Relaxed structures: ZrPd2Al

Biaxial strain was applied to ZrPd2Al in the (001) plane. Positive strain is tensile. The atoms and the rest of the lattice relaxed, so that the only stress is the imposed one.

ZrPd2Al (Fm-3m), relaxed in WC (GPAW):
{"group": "Fm-3m", "cell": {"a": 6.395}, "sites": [["Al", "4b", 0, 0, 0.5], ["Pd", "8c", 0.25, 0.25, 0.25], ["Zr", "4a", 0, 0, 0]]}

ZrPd2Al (Fm-3m), relaxed in SCAN (VASP):
{"group": "Fm-3m", "cell": {"a": 6.394}, "sites": [["Al", "4b", 0, 0, 0.5], ["Pd", "8c", 0.25, 0.25, 0.25], ["Zr", "4a", 0, 0, 0]]}

ZrPd2Al (Fm-3m), +1% biaxial strain in the (001) plane, relaxed in r2SCAN (our DFT code):
{"group": "I4/mmm", "cell": {"a": 4.587, "c": 6.324}, "sites": [["Al", "2b", 0, 0, 0.5], ["Pd", "4d", 0, 0.5, 0.25], ["Zr", "2a", 0, 0, 0]]}

ZrPd2Al (Fm-3m), +1% biaxial strain in the (001) plane, relaxed in PBEsol (our DFT code):
{"group": "I4/mmm", "cell": {"a": 4.559, "c": 6.284}, "sites": [["Al", "2b", 0, 0, 0.5], ["Pd", "4d", 0, 0.5, 0.25], ["Zr", "2a", 0, 0, 0]]}

ZrPd2Al (Fm-3m), +1% biaxial strain in the (001) plane, relaxed in SCAN (VASP):
{"group": "I4/mmm", "cell": {"a": 4.566, "c": 6.3}, "sites": [["Al", "2b", 0, 0, 0.5], ["Pd", "4d", 0, 0.5, 0.25], ["Zr", "2a", 0, 0, 0]]}

ZrPd2Al (Fm-3m), +1% biaxial strain in the (001) plane, relaxed in HSE06 (our DFT code):
{"group": "I4/mmm", "cell": {"a": 4.584, "c": 6.318}, "sites": [["Al", "2b", 0, 0, 0.5], ["Pd", "4d", 0, 0.5, 0.25], ["Zr", "2a", 0, 0, 0]]}

ZrPd2Al (Fm-3m), +2% biaxial strain in the (001) plane, relaxed in r2SCAN (our DFT code):
{"group": "I4/mmm", "cell": {"a": 4.632, "c": 6.239}, "sites": [["Al", "2b", 0, 0, 0.5], ["Pd", "4d", 0, 0.5, 0.25], ["Zr", "2a", 0, 0, 0]]}

ZrPd2Al (Fm-3m), +2% biaxial strain in the (001) plane, relaxed in PBEsol (our DFT code):
{"group": "I4/mmm", "cell": {"a": 4.604, "c": 6.195}, "sites": [["Al", "2b", 0, 0, 0.5], ["Pd", "4d", 0, 0.5, 0.25], ["Zr", "2a", 0, 0, 0]]}

ZrPd2Al (Fm-3m), +2% biaxial strain in the (001) plane, relaxed in SCAN (VASP):
{"group": "I4/mmm", "cell": {"a": 4.612, "c": 6.217}, "sites": [["Al", "2b", 0, 0, 0.5], ["Pd", "4d", 0, 0.5, 0.25], ["Zr", "2a", 0, 0, 0]]}

ZrPd2Al (Fm-3m), +2% biaxial strain in the (001) plane, relaxed in HSE06 (our DFT code):
{"group": "I4/mmm", "cell": {"a": 4.629, "c": 6.225}, "sites": [["Al", "2b", 0, 0, 0.5], ["Pd", "4d", 0, 0.5, 0.25], ["Zr", "2a", 0, 0, 0]]}

ZrPd2Al (Fm-3m), +3% biaxial strain in the (001) plane, relaxed in r2SCAN (our DFT code):
{"group": "I4/mmm", "cell": {"a": 4.678, "c": 6.153}, "sites": [["Al", "2b", 0, 0, 0.5], ["Pd", "4d", 0, 0.5, 0.25], ["Zr", "2a", 0, 0, 0]]}

ZrPd2Al (Fm-3m), +3% biaxial strain in the (001) plane, relaxed in PBEsol (our DFT code):
{"group": "I4/mmm", "cell": {"a": 4.65, "c": 6.105}, "sites": [["Al", "2b", 0, 0, 0.5], ["Pd", "4d", 0, 0.5, 0.25], ["Zr", "2a", 0, 0, 0]]}

ZrPd2Al (Fm-3m), +3% biaxial strain in the (001) plane, relaxed in WC (GPAW):
{"group": "I4/mmm", "cell": {"a": 4.657, "c": 6.115}, "sites": [["Al", "2b", 0, 0, 0.5], ["Pd", "4d", 0, 0.5, 0.25], ["Zr", "2a", 0, 0, 0]]}

ZrPd2Al (Fm-3m), +3% biaxial strain in the (001) plane, relaxed in SCAN (VASP):
{"group": "I4/mmm", "cell": {"a": 4.657, "c": 6.129}, "sites": [["Al", "2b", 0, 0, 0.5], ["Pd", "4d", 0, 0.5, 0.25], ["Zr", "2a", 0, 0, 0]]}

ZrPd2Al (Fm-3m), +3% biaxial strain in the (001) plane, relaxed in HSE06 (our DFT code):
{"group": "I4/mmm", "cell": {"a": 4.675, "c": 6.151}, "sites": [["Al", "2b", 0, 0, 0.5], ["Pd", "4d", 0, 0.5, 0.25], ["Zr", "2a", 0, 0, 0]]}

ZrPd2Al (Fm-3m), +3% biaxial strain in the (001) plane, other dimensions held, relaxed in r2SCAN (our DFT code):
{"group": "I4/mmm", "cell": {"a": 4.678, "c": 6.423}, "sites": [["Al", "2b", 0, 0, 0.5], ["Pd", "4d", 0, 0.5, 0.25], ["Zr", "2a", 0, 0, 0]]}

ZrPd2Al (Fm-3m), +3% biaxial strain in the (001) plane, other dimensions held, relaxed in PBEsol (our DFT code):
{"group": "I4/mmm", "cell": {"a": 4.65, "c": 6.384}, "sites": [["Al", "2b", 0, 0, 0.5], ["Pd", "4d", 0, 0.5, 0.25], ["Zr", "2a", 0, 0, 0]]}

ZrPd2Al (Fm-3m), +3% biaxial strain in the (001) plane, other dimensions held, relaxed in SCAN (VASP):
{"group": "I4/mmm", "cell": {"a": 4.657, "c": 6.394}, "sites": [["Al", "2b", 0, 0, 0.5], ["Pd", "4d", 0, 0.5, 0.25], ["Zr", "2a", 0, 0, 0]]}

ZrPd2Al (Fm-3m), +3% biaxial strain in the (001) plane, other dimensions held, relaxed in HSE06 (our DFT code):
{"group": "I4/mmm", "cell": {"a": 4.675, "c": 6.419}, "sites": [["Al", "2b", 0, 0, 0.5], ["Pd", "4d", 0, 0.5, 0.25], ["Zr", "2a", 0, 0, 0]]}
